Relaxed crystal structures

CsCaICl2 (I4/mcm), relaxed in r2SCAN+rVV10:
{"group": "I4/mcm", "cell": {"a": 7.547, "c": 12.335}, "sites": [["Cs", "4b", 0, 0.5, 0.25], ["Ca", "4c", 0, 0, 0], ["I", "4a", 0, 0, 0.25], ["Cl", "8h", 0.1963, 0.6963, 0]]}

Cs2GeI2Cl2 (Fmm2), relaxed in r2SCAN+rVV10:
{"group": "Fmm2", "cell": {"a": 7.729, "b": 18.512, "c": 7.713}, "sites": [["Cs", "8c", 0, 0.1297, 0], ["Ge", "4a", 0, 0, 0.4852], ["I", "8c", 0, 0.1639, 0.5007], ["Cl", "8d", 0.2255, 0, 0.2749]]}

Cs2GeI2Br2 (Fmm2), relaxed in r2SCAN+rVV10:
{"group": "Fmm2", "cell": {"a": 7.881, "b": 18.717, "c": 7.916}, "sites": [["Cs", "8c", 0, 0.1345, 0], ["Ge", "4a", 0, 0, 0.4826], ["I", "8c", 0, 0.1617, 0.4996], ["Br", "8d", 0.2398, 0, 0.2627]]}

Cs2SnICl3 (Cm), relaxed in r2SCAN+rVV10:
{"group": "Cm", "cell": {"a": 7.812, "b": 7.907, "c": 9.788, "beta": 112.46}, "sites": [["Sn", "2a", 0, 0, 0], ["Cl", "2a", 0.163, 0, 0.2981], ["I", "2a", 0.8286, 0, 0.6394], ["Cs", "2a", 0.6167, 0, 0.2352], ["Cs", "2a", 0.3561, 0, 0.6991], ["Cl", "4b", 0.2347, 0.2344, -0.0142]]}

CsI2Br (R3m), relaxed in r2SCAN+rVV10:
{"group": "R3m", "cell": {"a": 6.654, "c": 13.202}, "sites": [["Cs", "3a", 0, 0, 0], ["Br", "3a", 0, 0, 0.2785], ["I", "3a", 0, 0, 0.4883], ["I", "3a", 0, 0, 0.7055]]}

CsGeICl2 (Cm), relaxed in r2SCAN+rVV10:
{"group": "Cm", "cell": {"a": 7.78, "b": 7.74, "c": 5.889, "beta": 90.72}, "sites": [["Ge", "2a", 0, 0, 0], ["Cs", "2a", 0.4581, 0, 0.5473], ["I", "2a", 0.9554, 0, 0.4956], ["Cl", "4b", 0.2029, 0.2238, 0.9996]]}

Cs2SnICl3 (Aem2), relaxed in r2SCAN+rVV10:
{"group": "Aem2", "cell": {"a": 17.999, "b": 7.847, "c": 7.802}, "sites": [["Sn", "4c", 0.2363, 0.25, 0], ["Cl", "4c", 0.0833, 0.25, 0.0029], ["I", "4c", 0.4148, 0.25, 0.0068], ["Cs", "4c", 0.1049, 0.25, 0.5039], ["Cs", "4c", 0.3737, 0.25, 0.5052], ["Cl", "8d", 0.2336, 0.4894, 0.2458]]}

Cs2SnICl3 (Cmc21), relaxed in r2SCAN+rVV10:
{"group": "Cmc2_1", "cell": {"a": 7.97, "b": 18.028, "c": 7.73}, "sites": [["Sn", "4a", 0, 0.2591, 0], ["Cl", "4a", 0, 0.4113, 0.0134], ["I", "4a", 0, 0.0807, 1.0091], ["Cs", "4a", 0, 0.3932, 0.5067], ["Cs", "4a", 0, 0.124, 0.5075], ["Cl", "8b", 0.2296, 0.2538, 0.2444]]}
